Relaxed point defects in GaNZnO (Pmn21)

Each is one defect in a periodic cell, named by the atoms that it adds and removes. Nearby atoms may have rearranged, and its site needn't be the most stable one. Unless it was free, the lattice is the bulk crystal's, which may come from another functional.

One O vacancy (Ga16N16O15Zn16, charge +2), relaxed in r2SCAN:
63
Lattice="-6.3939 5.5647 5.2076 -6.3939 5.5647 -5.2076 -6.3939 -5.5647 5.2076" pbc="T T T"
Ga -8 5.146 -2.626
N -11.185 5.172 -0.689
N -8.003 5.15 -0.698
O -9.598 2.258 -0.601
O -6.393 2.253 -0.591
O -3.188 2.257 -0.6
O -9.575 7.806 -0.594
Zn -11.175 3.324 -0.06
Ga -9.611 0.448 -0.006
Ga -6.392 0.423 0.003
Ga -3.175 0.447 -0.006
Zn -8.009 3.26 -0.011
Zn -4.777 3.26 -0.011
Ga -9.597 5.977 0.009
Zn -11.225 8.851 -0.017
N -12.786 0.391 1.91
N -9.589 0.412 1.911
N -6.393 0.414 1.914
N -3.196 0.411 1.912
N -12.787 5.978 1.916
N -9.589 5.976 1.919
O -14.392 3.323 2.006
O -11.181 3.323 2.006
O -7.992 3.321 2.007
O -4.793 3.321 2.007
O -14.388 8.883 2.007
O -11.186 8.883 2.007
Zn -12.786 2.28 2.185
Ga -11.178 -0.418 2.582
Ga -7.985 -0.384 2.612
Ga -4.801 -0.386 2.61
Zn -9.581 2.264 2.578
Zn -6.392 2.268 2.581
Zn -3.204 2.264 2.579
Ga -8.017 5.14 2.615
Ga -14.379 5.161 2.588
Ga -11.193 5.161 2.586
Zn -15.967 7.82 2.595
Zn -12.787 7.83 2.59
Zn -9.607 7.82 2.596
N -11.177 -0.415 4.509
N -7.993 -0.392 4.522
N -17.576 5.143 4.524
N -7.996 5.143 4.524
N -14.384 5.177 4.511
N -11.188 5.176 4.51
O -6.393 -3.322 4.629
O -9.605 2.241 4.613
O -6.393 2.241 4.604
Zn -8.004 -2.242 5.147
Ga -6.392 -5.176 5.174
Ga -9.584 0.412 5.217
Ga -6.392 0.416 5.206
Zn -7.955 3.286 5.19
Ga -12.787 0.081 5.292
Zn -14.679 3.47 5.314
Zn -10.896 3.469 5.312
N -12.787 0.402 7.134
N -9.59 0.41 7.127
O -14.384 3.319 7.23
O -11.192 3.317 7.228
Ga -11.163 -0.425 7.821
Zn -12.788 2.264 7.798

One N vacancy (Ga16N15O16Zn16, charge +3), relaxed in r2SCAN:
63
Lattice="-6.3939 5.5647 5.2076 -6.3939 5.5647 -5.2076 -6.3939 -5.5647 5.2076" pbc="T T T"
Zn -9.594 7.831 -2.593
Ga -8.333 4.95 -2.47
N -11.184 5.17 -0.696
N -7.989 5.15 -0.665
O -9.583 2.257 -0.597
O -6.391 2.251 -0.597
O -3.2 2.256 -0.597
O -9.587 7.827 -0.585
Ga -9.566 0.434 -0.025
Ga -6.391 0.414 -0.026
Ga -3.216 0.432 -0.025
Zn -11.161 3.325 -0.028
Zn -7.975 3.264 0.02
Zn -4.807 3.263 0.02
Ga -9.618 6.013 0.003
Zn -11.201 8.851 -0.036
N -9.575 0.427 1.898
N -6.391 0.431 1.889
N -3.208 0.427 1.898
N -12.785 5.959 1.911
N -9.586 5.969 1.908
O -14.398 3.303 2
O -11.173 3.303 1.999
O -7.995 3.301 2.021
O -4.79 3.3 2.021
O -14.364 8.873 2.003
O -11.206 8.873 2.003
Ga -7.938 -0.398 2.602
Ga -4.844 -0.398 2.602
Zn -9.584 2.267 2.616
Zn -6.393 2.261 2.602
Ga -8.019 5.116 2.557
Ga -14.392 5.173 2.591
Ga -11.179 5.173 2.592
Zn -12.785 7.791 2.613
Zn -9.559 7.794 2.599
Ga -10.842 -0.616 2.739
Zn -12.785 2.692 2.794
N -11.187 -0.414 4.543
N -7.991 -0.397 4.512
N -8.012 5.15 4.523
N -17.557 5.151 4.523
N -14.383 5.151 4.508
N -11.188 5.151 4.508
O -6.391 -3.284 4.632
O -9.59 2.261 4.623
O -6.391 2.253 4.618
O -12.786 2.245 4.654
Zn -8.016 -2.242 5.181
Ga -12.785 0.416 5.215
Ga -9.558 0.448 5.211
Ga -6.392 0.421 5.202
Zn -14.421 3.324 5.23
Zn -11.149 3.325 5.232
Zn -7.975 3.286 5.172
N -9.59 0.404 7.116
N -12.785 0.407 7.153
O -14.402 3.332 7.235
O -11.17 3.332 7.236
Zn -12.786 2.313 7.728
Ga -11.159 -0.449 7.764
Zn -9.616 2.23 7.807
Ga -12.785 0.449 9.939

One N vacancy (Ga16N15O16Zn16, charge +1), loosely relaxed in r2SCAN:
63
Lattice="-6.3939 5.5647 5.2076 -6.3939 5.5647 -5.2076 -6.3939 -5.5647 5.2076" pbc="T T T"
Ga -8.021 5.162 -2.6
N -11.183 5.157 -0.691
N -7.978 5.172 -0.696
O -9.577 2.26 -0.601
O -6.392 2.254 -0.584
O -3.206 2.259 -0.599
O -9.59 7.82 -0.582
Ga -9.569 0.431 -0.016
Ga -6.392 0.415 -0.012
Ga -3.214 0.429 -0.015
Zn -11.17 3.31 -0.018
Zn -7.985 3.309 -0.01
Zn -4.799 3.309 -0.009
Ga -9.594 5.988 -0.002
Zn -11.19 8.863 -0.02
N -9.59 0.432 1.906
N -6.391 0.412 1.911
N -3.193 0.431 1.907
N -12.784 5.968 1.91
N -9.597 5.968 1.923
O -14.357 3.27 2.013
O -11.215 3.271 2.012
O -7.986 3.332 2.023
O -4.796 3.331 2.024
O -14.35 8.921 2.013
O -11.221 8.92 2.014
Zn -12.786 2.178 2.544
Ga -11.155 -0.403 2.606
Ga -7.987 -0.419 2.6
Ga -4.797 -0.42 2.599
Zn -9.576 2.282 2.599
Zn -6.392 2.264 2.59
Zn -3.207 2.28 2.599
Ga -14.371 5.129 2.594
Ga -11.198 5.129 2.594
Ga -7.984 5.164 2.611
Zn -12.786 7.812 2.601
Zn -9.606 7.837 2.581
N -11.197 -0.394 4.511
N -7.993 -0.408 4.517
N -14.382 5.149 4.515
N -11.189 5.149 4.515
O -12.786 2.231 4.556
O -9.587 2.256 4.624
O -6.392 2.253 4.619
N -17.581 5.17 4.552
N -7.988 5.17 4.553
O -6.391 -3.316 4.66
Ga -6.39 -5.138 5.204
Zn -8.006 -2.255 5.19
Ga -12.784 0.426 5.219
Ga -9.582 0.423 5.204
Ga -6.391 0.415 5.196
Zn -14.375 3.297 5.186
Zn -11.197 3.297 5.185
Zn -7.988 3.298 5.187
N -12.785 0.424 7.131
N -9.578 0.403 7.129
O -14.387 3.312 7.221
O -11.183 3.312 7.22
Ga -11.19 -0.401 7.818
Zn -12.785 2.275 7.81
Zn -9.57 2.272 7.787

One N vacancy (Ga16N15O16Zn16, charge -1), loosely relaxed in r2SCAN:
63
Lattice="-6.3939 5.5647 5.2076 -6.3939 5.5647 -5.2076 -6.3939 -5.5647 5.2076" pbc="T T T"
Zn -9.568 7.802 -2.61
Ga -7.791 5.072 -2.546
N -11.179 5.181 -0.685
O -9.588 2.248 -0.565
O -6.392 2.245 -0.562
O -3.197 2.248 -0.566
N -8.007 5.137 -0.623
O -9.605 7.824 -0.583
Ga -9.623 0.412 0.035
Ga -6.391 0.411 0.016
Ga -3.157 0.411 0.033
Zn -11.191 3.32 -0.014
Zn -7.994 3.288 0.035
Zn -4.79 3.289 0.034
Ga -9.591 5.99 0.018
Zn -11.202 8.907 -0.012
Ga -12.782 0.704 0.052
N -6.391 0.394 1.938
N -12.784 5.957 1.921
N -9.58 5.974 1.944
N -9.705 0.367 1.962
N -3.078 0.367 1.96
O -14.4 3.331 2.023
O -11.17 3.331 2.024
O -14.39 8.822 2.009
O -11.182 8.822 2.009
O -7.992 3.31 2.067
O -4.79 3.309 2.066
Zn -12.785 2.096 2.237
Ga -8.037 -0.429 2.6
Ga -4.745 -0.428 2.601
Zn -9.608 2.239 2.599
Zn -6.391 2.25 2.617
Ga -14.386 5.155 2.618
Ga -11.182 5.155 2.619
Ga -7.97 5.168 2.632
Zn -12.787 7.809 2.605
Zn -9.571 7.832 2.604
Ga -11.386 -0.492 2.662
O -6.394 -3.11 4.378
O -12.785 2.191 4.438
N -7.999 -0.383 4.521
N -14.397 5.173 4.543
N -11.173 5.173 4.544
N -11.17 -0.426 4.585
O -9.572 2.26 4.626
O -6.392 2.256 4.635
N -17.638 5.213 4.561
N -7.928 5.215 4.561
Zn -14.352 3.277 5.098
Zn -11.219 3.277 5.1
Zn -7.989 -2.244 5.193
Ga -12.786 0.403 5.194
Ga -9.585 0.426 5.226
Ga -6.392 0.419 5.203
Zn -7.975 3.344 5.195
N -12.784 0.422 7.109
O -14.42 3.335 7.135
O -11.151 3.334 7.137
N -9.595 0.408 7.151
Zn -12.786 2.315 7.652
Ga -11.206 -0.398 7.84
Zn -9.606 2.265 7.813

One N vacancy (Ga16N15O16Zn16, charge +2, atomic moments summing to 0.5 μB), relaxed in r2SCAN:
63
Lattice="-6.3939 5.5647 5.2076 -6.3939 5.5647 -5.2076 -6.3939 -5.5647 5.2076" pbc="T T T"
Ga -8.141 5.068 -2.552
N -11.183 5.164 -0.693
N -7.98 5.162 -0.68
O -9.582 2.258 -0.597
O -6.391 2.254 -0.593
O -3.202 2.257 -0.596
O -9.582 7.822 -0.586
Ga -9.564 0.433 -0.019
Ga -6.391 0.417 -0.017
Ga -3.217 0.432 -0.019
Zn -11.164 3.318 -0.025
Zn -7.981 3.288 -0.002
Zn -4.802 3.289 -0.002
Ga -9.602 5.998 -0.003
Zn -11.19 8.846 -0.025
N -9.584 0.429 1.902
N -6.391 0.416 1.903
N -3.198 0.428 1.902
N -12.786 5.965 1.909
N -9.589 5.969 1.915
O -14.385 3.295 2.003
O -11.186 3.296 2.003
O -7.989 3.319 2.017
O -4.794 3.317 2.017
O -14.366 8.887 2.007
O -11.207 8.888 2.007
Ga -7.968 -0.416 2.602
Ga -4.814 -0.415 2.602
Zn -9.575 2.275 2.605
Zn -6.392 2.261 2.592
Zn -3.207 2.274 2.605
Ga -7.997 5.143 2.582
Ga -14.384 5.157 2.594
Ga -11.188 5.157 2.594
Zn -12.787 7.804 2.603
Zn -9.583 7.816 2.594
Ga -11.035 -0.496 2.656
Zn -12.785 2.461 2.683
N -11.195 -0.402 4.527
N -7.993 -0.402 4.515
N -17.563 5.151 4.537
N -14.381 5.152 4.513
N -11.188 5.152 4.512
N -8.005 5.152 4.538
O -12.785 2.239 4.615
O -9.594 2.258 4.621
O -6.391 2.252 4.615
O -6.391 -3.309 4.657
Ga -6.39 -5.141 4.983
Zn -8.012 -2.248 5.183
Ga -12.784 0.42 5.222
Ga -9.573 0.434 5.204
Ga -6.391 0.417 5.197
Zn -14.395 3.314 5.212
Zn -11.175 3.314 5.212
Zn -7.986 3.281 5.182
N -12.785 0.416 7.142
N -9.589 0.404 7.122
O -14.392 3.317 7.23
O -11.18 3.318 7.229
Ga -11.18 -0.424 7.79
Zn -12.785 2.288 7.777
Zn -9.597 2.251 7.802

One Zn vacancy (Ga16N16O16Zn15, charge -2), relaxed in r2SCAN:
63
Lattice="-6.3939 5.5647 5.2076 -6.3939 5.5647 -5.2076 -6.3939 -5.5647 5.2076" pbc="T T T"
Ga -7.958 5.183 -2.617
Zn -9.522 7.826 -2.627
N -11.194 5.154 -0.688
N -7.997 5.15 -0.687
O -9.595 2.249 -0.587
O -3.192 2.247 -0.589
O -6.393 2.254 -0.582
O -9.607 7.811 -0.589
Ga -12.786 0.414 0.016
Ga -9.591 0.415 -0.003
Ga -6.393 0.411 -0.01
Ga -3.194 0.414 -0.004
Zn -11.233 3.284 0.038
Zn -8.003 3.304 -0.006
Zn -4.782 3.303 -0.006
Ga -12.787 5.976 0.003
Ga -9.591 5.977 -0.003
Zn -11.185 8.877 0.007
N -12.787 0.293 1.87
N -9.585 0.401 1.918
N -6.392 0.405 1.915
N -3.199 0.402 1.917
N -12.786 5.988 1.921
N -9.578 5.995 1.915
O -7.983 3.295 2.019
O -4.803 3.294 2.019
O -14.503 3.387 1.965
O -11.069 3.389 1.964
O -14.407 8.862 2.029
O -11.166 8.863 2.029
Ga -11.221 -0.382 2.59
Ga -7.995 -0.417 2.601
Ga -4.789 -0.417 2.601
Zn -9.658 2.263 2.58
Zn -6.393 2.257 2.598
Ga -14.387 5.127 2.583
Ga -11.185 5.127 2.583
Ga -7.997 5.134 2.593
Zn -12.786 7.844 2.587
Zn -9.569 7.835 2.596
N -11.182 -0.415 4.52
N -7.986 -0.412 4.519
N -17.571 5.151 4.509
N -14.387 5.168 4.515
N -11.186 5.168 4.516
N -8.001 5.151 4.509
O -6.394 -3.332 4.559
O -9.574 2.245 4.619
O -6.394 2.252 4.629
O -12.785 2.25 4.853
Zn -14.363 3.29 5.131
Zn -11.208 3.291 5.138
Zn -7.948 -2.282 5.246
Ga -12.786 0.433 5.188
Ga -9.588 0.411 5.205
Zn -7.995 3.312 5.215
N -12.786 0.362 7.128
N -9.6 0.43 7.123
O -14.39 3.329 7.221
O -11.182 3.329 7.223
Zn -12.787 2.248 7.732
Ga -11.181 -0.432 7.801
Zn -9.608 2.269 7.806

One Zn vacancy (Ga16N16O16Zn15, charge -1, atomic moments summing to 0.7 μB), loosely relaxed in r2SCAN:
63
Lattice="-6.3939 5.5647 5.2076 -6.3939 5.5647 -5.2076 -6.3939 -5.5647 5.2076" pbc="T T T"
Ga -8.046 5.15 -2.575
Zn -9.538 7.843 -2.621
N -11.191 5.165 -0.694
N -7.994 5.159 -0.674
O -9.588 2.254 -0.594
O -6.394 2.256 -0.581
O -3.198 2.253 -0.593
O -9.607 7.815 -0.585
Ga -9.579 0.422 -0.011
Ga -6.393 0.407 -0.015
Ga -3.206 0.422 -0.01
Zn -11.209 3.308 0.031
Zn -7.999 3.302 0.003
Zn -4.787 3.3 0.003
Ga -12.787 5.978 0.001
Ga -9.6 5.986 0.007
Zn -11.186 8.87 -0.01
N -12.785 0.185 1.832
N -9.58 0.416 1.913
N -6.393 0.409 1.909
N -3.205 0.416 1.914
N -12.786 5.975 1.919
N -9.588 5.99 1.923
O -7.98 3.305 2.023
O -4.807 3.303 2.024
O -14.478 3.354 1.967
O -11.093 3.355 1.965
O -14.377 8.888 2.025
O -11.197 8.887 2.025
Ga -11.132 -0.417 2.632
Ga -7.986 -0.415 2.598
Ga -4.8 -0.414 2.598
Zn -9.64 2.278 2.586
Zn -6.394 2.257 2.598
Ga -14.38 5.104 2.583
Ga -11.192 5.105 2.583
Ga -8.002 5.138 2.595
Zn -12.788 7.813 2.6
Zn -9.58 7.834 2.596
N -11.182 -0.407 4.533
N -7.989 -0.402 4.514
N -17.574 5.159 4.522
N -14.386 5.161 4.514
N -11.186 5.161 4.514
N -7.999 5.159 4.522
O -6.392 -3.306 4.577
O -9.573 2.25 4.622
O -6.394 2.256 4.63
O -12.786 2.235 4.813
Ga -6.392 -5.112 5.119
Zn -14.356 3.285 5.134
Zn -11.216 3.286 5.135
Zn -7.97 -2.258 5.241
Ga -12.785 0.434 5.216
Ga -9.579 0.422 5.215
Zn -7.996 3.306 5.198
N -12.785 0.374 7.149
N -9.59 0.425 7.131
O -14.399 3.328 7.223
O -11.174 3.329 7.223
Zn -12.786 2.266 7.728
Ga -11.176 -0.428 7.802
Zn -9.599 2.269 7.803

One Ga vacancy (Ga15N16O16Zn16, charge -3), loosely relaxed in r2SCAN:
63
Lattice="-6.3939 5.5647 5.2076 -6.3939 5.5647 -5.2076 -6.3939 -5.5647 5.2076" pbc="T T T"
Ga -7.953 5.177 -2.649
N -8.008 5.143 -0.691
N -11.176 5.165 -0.688
O -9.571 2.251 -0.591
O -6.394 2.253 -0.592
O -3.216 2.252 -0.59
O -9.578 7.796 -0.587
Ga -9.632 0.39 -0.019
Ga -6.392 0.425 0.009
Ga -3.153 0.39 -0.019
Zn -11.205 3.271 -0.021
Zn -7.994 3.309 -0.014
Zn -4.793 3.309 -0.015
Ga -9.584 5.975 -0.006
Zn -11.227 8.914 -0.011
N -9.579 0.409 1.916
N -6.393 0.399 1.931
N -3.206 0.408 1.916
N -12.787 5.969 1.915
N -9.595 5.983 1.904
N -12.786 0.418 2.026
O -14.406 3.338 2.029
O -11.168 3.338 2.028
O -7.979 3.286 1.987
O -4.807 3.286 1.987
O -14.391 8.862 2.029
O -11.184 8.862 2.03
Zn -12.787 2.24 2.507
Ga -11.226 -0.387 2.56
Ga -8 -0.43 2.601
Ga -4.785 -0.43 2.6
Zn -9.583 2.263 2.6
Zn -6.393 2.26 2.606
Zn -3.203 2.262 2.601
Ga -7.982 5.147 2.639
Ga -14.397 5.161 2.616
Ga -11.177 5.161 2.615
Zn -12.787 7.832 2.584
Zn -9.581 7.826 2.595
O -6.393 -3.092 4.544
N -11.173 -0.422 4.518
N -8.004 -0.399 4.52
N -17.457 5.069 4.465
N -8.116 5.07 4.466
N -14.356 5.177 4.53
N -11.215 5.176 4.529
O -9.603 2.231 4.62
O -6.393 2.216 4.629
O -12.787 2.274 4.628
Zn -7.975 -2.293 5.187
Ga -12.788 0.418 5.155
Ga -9.597 0.411 5.201
Ga -6.393 0.387 5.2
Zn -14.394 3.311 5.178
Zn -11.181 3.311 5.178
Zn -7.955 3.349 5.196
N -12.787 0.387 7.082
N -9.585 0.418 7.111
O -14.392 3.312 7.204
O -11.182 3.312 7.204
Ga -11.198 -0.418 7.846
Zn -9.599 2.26 7.803
Zn -12.787 2.189 7.881

One Ga vacancy (Ga15N16O16Zn16, charge -2, atomic moments summing to 0.7 μB), loosely relaxed in r2SCAN:
63
Lattice="-6.3939 5.5647 5.2076 -6.3939 5.5647 -5.2076 -6.3939 -5.5647 5.2076" pbc="T T T"
Ga -7.945 5.172 -2.633
Zn -9.587 7.827 -2.605
N -8.007 5.145 -0.679
N -11.178 5.172 -0.687
O -6.393 2.248 -0.583
O -9.58 2.257 -0.588
O -3.207 2.258 -0.589
O -9.586 7.807 -0.581
Ga -9.624 0.428 0.005
Ga -6.393 0.419 0.008
Ga -3.164 0.431 0.008
Zn -11.221 3.28 -0.026
Zn -7.994 3.308 -0.011
Zn -4.793 3.309 -0.012
Ga -9.586 5.977 -0.004
Zn -11.218 8.879 0.012
N -9.589 0.407 1.923
N -6.392 0.399 1.926
N -3.196 0.407 1.925
N -12.787 5.972 1.918
N -9.592 5.98 1.914
N -12.788 0.401 1.986
O -14.405 3.335 2.023
O -11.17 3.335 2.023
O -7.983 3.294 2.003
O -4.804 3.293 2
O -14.392 8.861 2.034
O -11.183 8.861 2.033
Zn -12.788 2.226 2.481
Ga -11.235 -0.392 2.572
Ga -7.999 -0.427 2.6
Ga -4.786 -0.426 2.602
Zn -9.594 2.261 2.601
Zn -6.393 2.255 2.603
Ga -14.393 5.155 2.607
Ga -11.182 5.155 2.608
Ga -7.974 5.152 2.592
Zn -12.787 7.83 2.595
Zn -9.576 7.831 2.595
N -17.437 5.042 4.448
N -8.141 5.04 4.447
O -6.394 -3.134 4.548
N -11.172 -0.418 4.526
N -8.001 -0.392 4.518
N -14.38 5.171 4.526
N -11.191 5.171 4.527
O -9.594 2.244 4.626
O -6.393 2.228 4.629
O -12.787 2.274 4.608
Ga -12.787 0.426 5.147
Zn -7.959 -2.283 5.181
Ga -9.592 0.413 5.202
Ga -6.393 0.393 5.201
Zn -14.383 3.305 5.182
Zn -11.191 3.304 5.183
Zn -7.961 3.312 5.221
N -12.785 0.403 7.083
N -9.587 0.416 7.119
O -14.393 3.317 7.202
O -11.18 3.318 7.203
Ga -11.203 -0.414 7.802
Zn -9.604 2.265 7.804
Zn -12.786 2.218 7.871

One interstitial O atom (Ga16N16O17Zn16, charge -2), relaxed in r2SCAN:
65
Lattice="-6.3939 5.5647 5.2076 -6.3939 5.5647 -5.2076 -6.3939 -5.5647 5.2076" pbc="T T T"
O -4.798 3.403 -3.161
Ga -7.983 5.181 -2.727
Zn -9.587 7.799 -2.555
O -9.615 2.136 -0.838
N -7.935 5.249 -0.844
N -11.177 5.127 -0.693
O -6.387 2.252 -0.64
O -9.557 7.776 -0.56
O -3.203 2.343 -0.536
Zn -7.995 3.304 -0.316
Ga -9.602 0.419 -0.063
Ga -6.401 0.427 -0.011
Ga -3.214 0.486 -0.011
Zn -4.826 3.345 -0.019
Ga -12.747 5.934 0.028
Zn -11.106 8.87 0.025
Zn -10.996 3.299 0.09
Ga -9.542 5.832 0.084
O -9.139 3.885 1.063
N -6.367 0.398 1.907
N -3.229 0.419 1.902
N -12.772 0.456 1.858
N -9.579 0.482 1.872
N -12.826 5.961 1.943
O -14.382 8.903 1.911
O -14.432 3.311 2.011
O -4.762 3.302 1.997
N -9.654 6.158 1.996
O -11.352 3.336 2.137
Zn -9.506 2.407 2.459
Ga -8.101 5.047 2.538
Zn -12.788 7.852 2.476
Ga -4.785 -0.458 2.607
Ga -11.185 -0.324 2.576
Ga -7.991 -0.348 2.592
Zn -12.86 2.257 2.632
Ga -14.415 5.135 2.604
Ga -11.195 5.181 2.61
Zn -6.214 2.168 2.725
Zn -9.596 7.944 2.659
O -7.752 3.205 2.928
N -11.188 -0.379 4.492
N -7.977 -0.381 4.509
N -17.6 5.135 4.498
N -14.385 5.136 4.526
N -11.193 5.203 4.53
N -8.022 5.31 4.523
O -6.325 -3.253 4.607
O -9.645 2.244 4.657
O -12.804 2.276 4.652
O -6.238 2.189 4.8
Zn -7.94 3.333 4.966
Zn -11.189 3.332 5.139
Ga -6.396 -5.096 5.151
Zn -7.937 -2.242 5.193
Ga -12.793 0.43 5.175
Ga -9.588 0.43 5.174
Zn -14.404 3.291 5.228
N -12.846 0.369 7.096
N -9.616 0.354 7.086
O -11.224 3.303 7.172
O -14.374 3.371 7.25
Zn -9.594 2.253 7.609
Ga -11.23 -0.434 7.785
Zn -12.801 2.235 7.798

One interstitial O atom (Ga16N16O17Zn16, charge -1, atomic moments summing to 0.9 μB), loosely relaxed in r2SCAN:
65
Lattice="-6.3939 5.5647 5.2076 -6.3939 5.5647 -5.2076 -6.3939 -5.5647 5.2076" pbc="T T T"
Ga -7.995 5.191 -2.712
Zn -9.585 7.823 -2.607
O -9.626 2.192 -0.786
N -7.98 5.245 -0.812
O -6.379 2.252 -0.658
N -11.163 5.129 -0.681
O -3.211 2.324 -0.568
O -9.573 7.831 -0.596
Zn -7.985 3.305 -0.359
Ga -9.603 0.44 -0.048
Ga -6.398 0.429 -0.023
Ga -3.22 0.478 -0.017
Zn -4.823 3.341 -0.028
Ga -12.761 5.934 0.019
Ga -9.57 5.974 0.012
Zn -11.135 8.902 0.018
Zn -11.064 3.291 0.059
O -8.851 3.725 1.264
N -6.37 0.386 1.899
N -3.234 0.424 1.897
N -12.78 0.454 1.876
N -9.587 0.458 1.884
N -12.818 5.959 1.928
N -9.643 6.108 1.936
O -14.388 8.908 1.926
O -14.417 3.32 2.001
O -4.775 3.315 1.99
O -11.195 8.95 2.032
O -11.3 3.33 2.075
Zn -12.784 7.843 2.478
Ga -4.785 -0.459 2.605
Ga -7.994 -0.372 2.585
Ga -11.193 -0.346 2.58
Zn -12.84 2.273 2.615
Zn -9.559 2.328 2.564
Ga -14.409 5.144 2.6
Ga -8.07 5.093 2.559
Ga -11.195 5.174 2.592
Zn -9.603 7.908 2.624
Zn -6.193 2.149 2.699
O -7.749 3.181 2.975
N -11.2 -0.38 4.497
N -7.987 -0.381 4.503
N -17.599 5.164 4.499
N -14.392 5.161 4.521
N -11.193 5.193 4.511
N -8.018 5.294 4.526
O -6.351 -3.256 4.604
O -12.808 2.273 4.635
O -9.649 2.249 4.668
O -6.26 2.199 4.77
Zn -7.952 3.336 5.033
Ga -6.397 -5.091 5.168
Zn -7.963 -2.24 5.182
Ga -12.804 0.431 5.178
Ga -9.597 0.424 5.183
Zn -14.391 3.316 5.212
Zn -11.206 3.335 5.159
N -12.837 0.376 7.1
N -9.611 0.369 7.095
O -11.224 3.303 7.184
O -14.384 3.351 7.232
Zn -9.603 2.256 7.641
Ga -11.222 -0.42 7.787
Zn -12.808 2.24 7.793

One interstitial N atom (Ga16N17O16Zn16, charge +1, atomic moments summing to 1.5 μB), loosely relaxed in r2SCAN:
65
Lattice="-6.3939 5.5647 5.2076 -6.3939 5.5647 -5.2076 -6.3939 -5.5647 5.2076" pbc="T T T"
N -6.391 5.463 -3.028
Zn -9.562 7.803 -2.604
Ga -8.195 4.941 -2.487
N -11.19 5.179 -0.691
O -9.615 2.239 -0.562
O -3.171 2.239 -0.563
O -6.392 2.253 -0.589
N -8.026 5.111 -0.62
O -9.587 7.818 -0.59
Ga -9.603 0.407 0.005
Ga -6.393 0.419 -0.005
Ga -3.182 0.406 0.004
Zn -8 3.246 0.04
Zn -4.784 3.246 0.042
Zn -11.194 3.328 -0.021
Ga -12.787 5.989 0.002
Ga -9.613 5.998 0.017
Zn -11.193 8.873 -0.008
N -12.791 1.022 1.55
N -9.597 0.383 1.928
N -6.392 0.421 1.909
N -3.186 0.383 1.927
N -12.786 5.966 1.919
N -9.573 5.975 1.921
O -7.997 3.27 2.041
O -4.786 3.269 2.042
O -14.437 3.379 2.008
O -11.134 3.379 2.007
O -14.441 8.772 2.022
O -11.132 8.772 2.023
Ga -7.963 -0.404 2.602
Ga -4.82 -0.404 2.601
Zn -9.612 2.24 2.602
Zn -6.391 2.252 2.626
Ga -8.005 5.105 2.562
Ga -14.403 5.203 2.609
Ga -11.17 5.202 2.608
Zn -12.786 7.809 2.6
Zn -9.508 7.788 2.625
Ga -10.982 -0.624 2.72
Zn -12.784 2.616 2.697
O -6.393 -3.191 4.437
N -7.99 -0.386 4.516
N -17.583 5.155 4.497
N -14.389 5.169 4.525
N -11.184 5.17 4.524
N -7.989 5.155 4.497
N -11.152 -0.454 4.587
O -12.787 2.234 4.623
O -9.593 2.254 4.616
O -6.393 2.263 4.642
Ga -6.392 -5.027 4.859
Zn -7.985 -2.237 5.188
Ga -12.786 0.376 5.181
Ga -9.566 0.435 5.226
Zn -14.408 3.317 5.19
Zn -11.164 3.318 5.19
Zn -7.987 3.309 5.199
N -12.785 0.377 7.114
N -9.605 0.411 7.129
O -14.395 3.34 7.196
O -11.176 3.34 7.195
Zn -12.785 2.283 7.646
Ga -11.173 -0.461 7.771
Zn -9.668 2.222 7.835

One interstitial N atom (Ga16N17O16Zn16, charge +3), loosely relaxed in r2SCAN:
65
Lattice="-6.3939 5.5647 5.2076 -6.3939 5.5647 -5.2076 -6.3939 -5.5647 5.2076" pbc="T T T"
Zn -9.567 7.812 -2.615
Ga -8.427 4.861 -2.411
N -11.174 5.152 -0.704
O -9.584 2.238 -0.594
O -6.375 2.238 -0.621
O -3.166 2.231 -0.586
N -7.995 5.111 -0.63
O -9.563 7.804 -0.608
Zn -11.176 8.844 -0.052
Ga -9.562 0.404 -0.041
Ga -6.372 0.407 -0.037
Ga -3.178 0.401 -0.029
Zn -7.96 3.215 0.027
Zn -4.786 3.235 0
Zn -11.173 3.303 -0.027
Ga -9.617 6.005 0.009
N -12.502 0.257 1.632
N -9.553 0.398 1.886
N -6.388 0.427 1.874
N -3.22 0.392 1.899
N -12.769 5.958 1.9
N -9.572 5.958 1.901
O -11.174 3.317 2.007
O -7.994 3.258 2.011
O -4.775 3.256 1.99
O -14.41 3.356 1.998
O -14.375 8.838 2.005
O -11.148 8.813 1.99
N -13.243 0.88 2.249
Ga -8.026 5.067 2.53
Ga -7.919 -0.404 2.591
Ga -4.861 -0.401 2.595
Zn -9.599 2.242 2.597
Zn -6.382 2.251 2.602
Ga -14.388 5.207 2.582
Ga -11.162 5.183 2.587
Zn -12.765 7.791 2.591
Zn -9.515 7.76 2.617
Ga -10.787 -0.681 2.74
Zn -12.795 2.844 2.9
N -17.507 5.108 4.434
N -11.166 -0.439 4.539
N -7.973 -0.411 4.497
N -14.36 5.146 4.497
N -11.167 5.144 4.503
N -7.989 5.121 4.484
O -6.373 -3.294 4.557
O -6.369 2.241 4.614
O -9.567 2.25 4.6
O -12.766 2.254 4.733
Zn -7.975 -2.26 5.173
Ga -12.77 0.393 5.215
Ga -9.539 0.44 5.19
Ga -6.379 0.41 5.195
Zn -14.433 3.327 5.234
Zn -11.102 3.321 5.229
Zn -7.953 3.276 5.17
N -9.573 0.415 7.082
N -12.77 0.372 7.167
O -14.397 3.327 7.226
O -11.15 3.332 7.225
Ga -11.109 -0.496 7.704
Zn -12.773 2.313 7.669
Zn -9.633 2.205 7.815
Ga -12.743 0.426 9.763
